Relaxed structures from a DFT study of cyclo[CCHCHCHCHCH] adsorbed on Cu(111)

They can include metastable forms and reference structures, such as a clean host or a free molecule. Learned potentials proposed many of the starting structures, and made any amorphous part.

A slab (C6Cu64H5), relaxed in rev-vdW-DF2 with the first 32 atoms held:
75
Lattice="10.2041 0 0 -5.102 8.837 0 0 0 25" pbc="T T F"
Cu 1.276 0.736 6
Cu 3.826 0.736 6
Cu 6.378 0.736 6
Cu 8.929 0.736 6
Cu 0 2.946 6
Cu 2.551 2.946 6
Cu 5.102 2.946 6
Cu 7.653 2.946 6
Cu -1.276 5.155 6
Cu 1.275 5.155 6
Cu 3.826 5.155 6
Cu 6.378 5.155 6
Cu -2.551 7.364 6
Cu 0 7.364 6
Cu 2.551 7.364 6
Cu 5.102 7.364 6
Cu 0 0 8.083
Cu 2.551 0 8.083
Cu 5.102 0 8.083
Cu 7.653 0 8.083
Cu -1.276 2.209 8.083
Cu 1.275 2.209 8.083
Cu 3.826 2.209 8.083
Cu 6.378 2.209 8.083
Cu -2.551 4.418 8.083
Cu 0 4.418 8.083
Cu 2.551 4.418 8.083
Cu 5.102 4.418 8.083
Cu -3.827 6.628 8.083
Cu -1.276 6.628 8.083
Cu 1.276 6.628 8.083
Cu 3.826 6.628 8.083
Cu 7.625 1.493 10.142
Cu -1.31 3.698 10.131
Cu 6.347 3.701 10.136
Cu -2.585 5.907 10.129
Cu -0.034 5.906 10.132
Cu 2.525 5.911 10.145
Cu 5.074 5.91 10.142
Cu 1.248 8.12 10.145
Cu -0.008 1.474 10.173
Cu 2.515 1.486 10.185
Cu 5.056 1.486 10.168
Cu 1.259 3.687 10.156
Cu 3.785 3.691 10.169
Cu -3.865 8.142 10.174
Cu -1.311 8.133 10.155
Cu 3.8 8.121 10.152
Cu 6.356 0.755 12.203
Cu 8.88 0.753 12.209
Cu -0.081 2.986 12.157
Cu 5.103 2.989 12.19
Cu 7.615 2.968 12.208
Cu -1.314 5.176 12.197
Cu 1.235 5.191 12.183
Cu 3.793 5.19 12.205
Cu 6.339 5.176 12.208
Cu -2.597 7.337 12.152
Cu -0.025 7.372 12.182
Cu 2.513 7.385 12.217
Cu 5.052 7.375 12.208
Cu 3.822 0.763 12.262
Cu 2.539 2.991 12.26
Cu 1.212 0.739 12.381
C 2.228 1.322 13.986
H 1.216 3.235 14.331
H -1.789 8.286 14.327
C 3.27 0.522 14.551
C 2.102 2.628 14.552
C 4.174 1.024 15.499
C 3.008 3.126 15.501
H 4.958 0.369 15.886
C 4.07 2.34 15.945
H 2.868 4.136 15.894
H 4.788 2.737 16.665

A slab (C6Cu64H5), relaxed in rev-vdW-DF2 with the first 32 atoms held:
75
Lattice="10.2041 0 0 -5.102 8.837 0 0 0 25" pbc="T T F"
Cu 1.276 0.736 6
Cu 3.826 0.736 6
Cu 6.378 0.736 6
Cu 8.929 0.736 6
Cu 0 2.946 6
Cu 2.551 2.946 6
Cu 5.102 2.946 6
Cu 7.653 2.946 6
Cu -1.276 5.155 6
Cu 1.275 5.155 6
Cu 3.826 5.155 6
Cu 6.378 5.155 6
Cu -2.551 7.364 6
Cu 0 7.364 6
Cu 2.551 7.364 6
Cu 5.102 7.364 6
Cu 0 0 8.083
Cu 2.551 0 8.083
Cu 5.102 0 8.083
Cu 7.653 0 8.083
Cu -1.276 2.209 8.083
Cu 1.275 2.209 8.083
Cu 3.826 2.209 8.083
Cu 6.378 2.209 8.083
Cu -2.551 4.418 8.083
Cu 0 4.418 8.083
Cu 2.551 4.418 8.083
Cu 5.102 4.418 8.083
Cu -3.827 6.628 8.083
Cu -1.276 6.628 8.083
Cu 1.276 6.628 8.083
Cu 3.826 6.628 8.083
Cu 2.519 1.492 10.133
Cu 5.072 1.492 10.133
Cu 3.794 3.707 10.132
Cu -2.586 5.907 10.139
Cu -0.028 5.91 10.142
Cu 2.523 5.909 10.139
Cu 5.064 5.91 10.141
Cu -3.866 8.109 10.135
Cu -1.308 8.116 10.149
Cu 1.251 8.111 10.139
Cu -0.046 1.492 10.174
Cu 7.636 1.494 10.179
Cu -1.307 3.693 10.171
Cu 1.223 3.691 10.166
Cu 6.364 3.688 10.165
Cu 3.79 8.15 10.193
Cu 1.275 0.723 12.149
Cu 6.3 0.725 12.151
Cu 3.788 0.756 12.207
Cu 2.527 2.967 12.182
Cu 5.044 2.965 12.183
Cu -1.315 5.22 12.182
Cu 1.24 5.187 12.201
Cu 3.785 5.174 12.21
Cu 6.331 5.187 12.199
Cu -2.59 7.383 12.212
Cu -0.042 7.384 12.214
Cu 2.501 7.367 12.208
Cu 5.069 7.369 12.21
Cu -0.026 2.995 12.26
Cu 7.599 2.998 12.266
Cu 8.889 0.713 12.381
C 8.903 1.895 13.976
H 0.862 1.947 14.326
H 6.74 1.927 14.331
C -0.098 2.435 14.53
C 7.696 2.424 14.534
C -0.105 3.491 15.455
C 7.696 3.481 15.458
H 0.846 3.869 15.839
H 6.743 3.853 15.841
C -1.308 4.046 15.886
H -1.311 4.884 16.585

A slab (C6Cu64H5), relaxed in rev-vdW-DF2 with the first 32 atoms held:
75
Lattice="10.2041 0 0 -5.102 8.837 0 0 0 25" pbc="T T F"
Cu 1.276 0.736 6
Cu 3.826 0.736 6
Cu 6.378 0.736 6
Cu 8.929 0.736 6
Cu 0 2.946 6
Cu 2.551 2.946 6
Cu 5.102 2.946 6
Cu 7.653 2.946 6
Cu -1.276 5.155 6
Cu 1.275 5.155 6
Cu 3.826 5.155 6
Cu 6.378 5.155 6
Cu -2.551 7.364 6
Cu 0 7.364 6
Cu 2.551 7.364 6
Cu 5.102 7.364 6
Cu 0 0 8.083
Cu 2.551 0 8.083
Cu 5.102 0 8.083
Cu 7.653 0 8.083
Cu -1.276 2.209 8.083
Cu 1.275 2.209 8.083
Cu 3.826 2.209 8.083
Cu 6.378 2.209 8.083
Cu -2.551 4.418 8.083
Cu 0 4.418 8.083
Cu 2.551 4.418 8.083
Cu 5.102 4.418 8.083
Cu -3.827 6.628 8.083
Cu -1.276 6.628 8.083
Cu 1.276 6.628 8.083
Cu 3.826 6.628 8.083
Cu -0.028 1.49 10.128
Cu 2.516 1.494 10.143
Cu 5.067 1.492 10.144
Cu 7.626 1.49 10.132
Cu 6.344 3.703 10.144
Cu 5.066 5.912 10.143
Cu -3.859 8.12 10.137
Cu 3.799 8.118 10.127
Cu -1.302 3.717 10.157
Cu 1.246 3.726 10.172
Cu 3.793 3.701 10.15
Cu -2.567 5.905 10.168
Cu -0.027 5.908 10.187
Cu 2.498 5.895 10.171
Cu -1.294 8.107 10.17
Cu 1.232 8.107 10.156
Cu 2.559 7.407 12.15
Cu 1.235 0.76 12.209
Cu 3.781 0.772 12.204
Cu 6.343 0.777 12.18
Cu 8.89 0.76 12.199
Cu -0.034 2.921 12.155
Cu 2.521 2.962 12.211
Cu 5.063 2.969 12.216
Cu 7.602 2.958 12.182
Cu 3.797 5.173 12.21
Cu 6.322 5.178 12.203
Cu -2.628 7.41 12.194
Cu 5.062 7.389 12.208
Cu -1.348 5.184 12.262
Cu -0.056 7.412 12.268
Cu 1.254 5.165 12.372
C 0.269 5.765 13.994
H -0.895 3.939 14.33
H 1.358 7.638 14.318
C -0.794 5.005 14.569
C 0.457 7.061 14.562
C -1.656 5.536 15.54
C -0.406 7.589 15.533
H -2.46 4.912 15.938
H -0.218 8.59 15.927
C -1.489 6.843 15.995
H -2.175 7.262 16.732

A slab (C6Cu64H5), relaxed in rev-vdW-DF2 with the first 32 atoms held:
75
Lattice="10.2041 0 0 -5.102 8.837 0 0 0 25" pbc="T T F"
Cu 1.276 0.736 6
Cu 3.826 0.736 6
Cu 6.378 0.736 6
Cu 8.929 0.736 6
Cu 0 2.946 6
Cu 2.551 2.946 6
Cu 5.102 2.946 6
Cu 7.653 2.946 6
Cu -1.276 5.155 6
Cu 1.275 5.155 6
Cu 3.826 5.155 6
Cu 6.378 5.155 6
Cu -2.551 7.364 6
Cu 0 7.364 6
Cu 2.551 7.364 6
Cu 5.102 7.364 6
Cu 0 0 8.083
Cu 2.551 0 8.083
Cu 5.102 0 8.083
Cu 7.653 0 8.083
Cu -1.276 2.209 8.083
Cu 1.275 2.209 8.083
Cu 3.826 2.209 8.083
Cu 6.378 2.209 8.083
Cu -2.551 4.418 8.083
Cu 0 4.418 8.083
Cu 2.551 4.418 8.083
Cu 5.102 4.418 8.083
Cu -3.827 6.628 8.083
Cu -1.276 6.628 8.083
Cu 1.276 6.628 8.083
Cu 3.826 6.628 8.083
Cu 5.078 1.498 10.135
Cu 7.629 1.494 10.14
Cu -1.313 3.704 10.131
Cu 6.337 3.708 10.14
Cu -2.594 5.913 10.14
Cu -0.03 5.902 10.14
Cu 5.068 5.911 10.144
Cu -1.309 8.108 10.135
Cu 1.249 8.116 10.149
Cu -0.013 1.482 10.162
Cu 2.517 1.493 10.161
Cu 1.261 3.689 10.163
Cu 3.765 3.685 10.195
Cu 2.524 5.907 10.15
Cu 3.799 8.116 10.15
Cu -3.859 8.152 10.194
Cu 3.845 0.724 12.133
Cu -0.094 2.999 12.146
Cu 6.361 0.754 12.201
Cu 8.888 0.752 12.193
Cu 5.076 2.969 12.199
Cu 7.599 2.971 12.196
Cu -1.324 5.189 12.197
Cu 1.242 5.182 12.193
Cu 3.786 5.173 12.213
Cu 6.332 5.182 12.212
Cu -2.584 7.376 12.199
Cu -0.024 7.369 12.201
Cu 2.521 7.382 12.218
Cu 5.067 7.392 12.213
Cu 1.263 0.789 12.366
Cu 2.499 2.933 12.376
C 1.895 1.872 14.078
H 3.788 0.794 14.332
H 0.002 2.945 14.346
C 2.92 1.244 14.835
C 0.835 2.428 14.843
C 2.888 1.167 16.227
C 0.794 2.356 16.235
H 3.703 0.671 16.756
H -0.047 2.8 16.771
C 1.821 1.723 16.933
H 1.792 1.665 18.023

A slab (C6Cu64H5), relaxed in rev-vdW-DF2 with the first 32 atoms held:
75
Lattice="10.2041 0 0 -5.102 8.837 0 0 0 25" pbc="T T F"
Cu 1.276 0.736 6
Cu 3.826 0.736 6
Cu 6.378 0.736 6
Cu 8.929 0.736 6
Cu 0 2.946 6
Cu 2.551 2.946 6
Cu 5.102 2.946 6
Cu 7.653 2.946 6
Cu -1.276 5.155 6
Cu 1.275 5.155 6
Cu 3.826 5.155 6
Cu 6.378 5.155 6
Cu -2.551 7.364 6
Cu 0 7.364 6
Cu 2.551 7.364 6
Cu 5.102 7.364 6
Cu 0 0 8.083
Cu 2.551 0 8.083
Cu 5.102 0 8.083
Cu 7.653 0 8.083
Cu -1.276 2.209 8.083
Cu 1.275 2.209 8.083
Cu 3.826 2.209 8.083
Cu 6.378 2.209 8.083
Cu -2.551 4.418 8.083
Cu 0 4.418 8.083
Cu 2.551 4.418 8.083
Cu 5.102 4.418 8.083
Cu -3.827 6.628 8.083
Cu -1.276 6.628 8.083
Cu 1.276 6.628 8.083
Cu 3.826 6.628 8.083
Cu -0.041 1.5 10.14
Cu 2.513 1.495 10.132
Cu -1.309 3.702 10.144
Cu 1.233 3.704 10.14
Cu 3.796 3.693 10.14
Cu 2.518 5.9 10.135
Cu 5.076 5.907 10.149
Cu -3.852 8.122 10.14
Cu 3.802 8.127 10.135
Cu 5.088 1.479 10.164
Cu 7.592 1.476 10.195
Cu 6.351 3.698 10.15
Cu -2.579 5.906 10.15
Cu -0.032 5.942 10.193
Cu -1.29 8.11 10.16
Cu 1.242 8.122 10.161
Cu 3.73 0.787 12.147
Cu 2.57 7.353 12.134
Cu 1.22 0.763 12.196
Cu 8.903 0.76 12.201
Cu -0.046 2.974 12.212
Cu 2.502 2.981 12.196
Cu 5.069 2.974 12.191
Cu 7.614 2.966 12.213
Cu -1.311 5.184 12.213
Cu 1.241 5.168 12.199
Cu 3.802 5.16 12.201
Cu 6.347 5.173 12.218
Cu -2.594 7.379 12.194
Cu 5.084 7.383 12.202
Cu 6.334 0.725 12.381
Cu -0.018 7.422 12.355
C 0.62 8.54 14.076
H 3.883 0.87 14.33
H 2.45 7.366 14.347
C 4.65 0.258 14.826
C 1.571 7.807 14.836
C 4.521 0.076 16.202
C 1.45 7.619 16.212
H 3.674 0.523 16.726
H 2.208 7.042 16.744
C 0.368 8.167 16.901
H 0.268 8.02 17.977
